Crystal record: MgTaBi (P4/nmm)

This crystal was modelled from MgHfBi (P4/nmm; itself a constructed crystal) by replacing Hf by Ta.

How was it computed?
VASP relaxed the cell in r2SCAN, with PBE PAW potentials (Mg, Ta_pv, Bi_d), a 450 eV cutoff, Gaussian smearing of 0.1 eV. That geometry also served for the hybrid HSE06 (VASP). A copy was also relaxed with PBEsol (VASP) and the machine-learned potential PET-OMat-S.

Computing times, on virtual CPUs of a shared Intel Xeon server
Method | k-points | One run
r2SCAN (VASP) | 9×9×5 | not given
r2SCAN (GPAW) | 9×9×5 | 2.5 min on 4 CPUs
PBEsol (VASP) | 9×9×5 | not given
LAK (VASP) | 9×9×5 | not given
HSE06 (VASP) | 8×8×4 | not given
PET-OMat-S | n/a | under 1 s on 1 CPU
One run is the wall time to compute the 6-atom cell from scratch, at fixed geometry with those k-points, plus any analysis of its bands, orbitals and charges, which differs between methods. HSE06 (VASP) takes its exact exchange from every second k-point along each axis.

HSE06 tends to make a metal's bands too wide and its moments too large, so a GGA is often nearer to measurement. The density of states is a broadened average over interpolated bands, and can be 20% or more from the value at the Fermi level itself.

Where are the atoms?
The crystal is tetragonal (P4/nmm). Its primitive cell in POSCAR format:
MgTaBi
1.0
4.2906 0 0
0 4.2906 0
0 0 7.2965
Mg Ta Bi
2 2 2
Direct
0.5 0 0.2939
0 0.5 0.7061
0 0 0
0.5 0.5 0
0.5 0 0.7067
0 0.5 0.2933

What does the calculation predict?
Formation energy (eV/atom): r2SCAN gives 0.031, PBEsol gives 0.056, PET-OMat-S gives 0.082
Volume per atom (Å³): r2SCAN gives 22.39, PBEsol gives 22.04, PET-OMat-S gives 22.89
Density of states at E_F (states/eV per atom): r2SCAN gives 0.65, HSE06 gives 0.46, PBEsol gives 0.79
Highest phonon at Γ (cm⁻¹): PBEsol gives 237, PET-OMat-S gives 236

It has no band gap in r2SCAN, and the states at the Fermi level are mainly Ta d. It has none in HSE06 either.

What is known of its stability?
At 0 K, r2SCAN finds it unstable against strain. In r2SCAN it is unstable against its elements.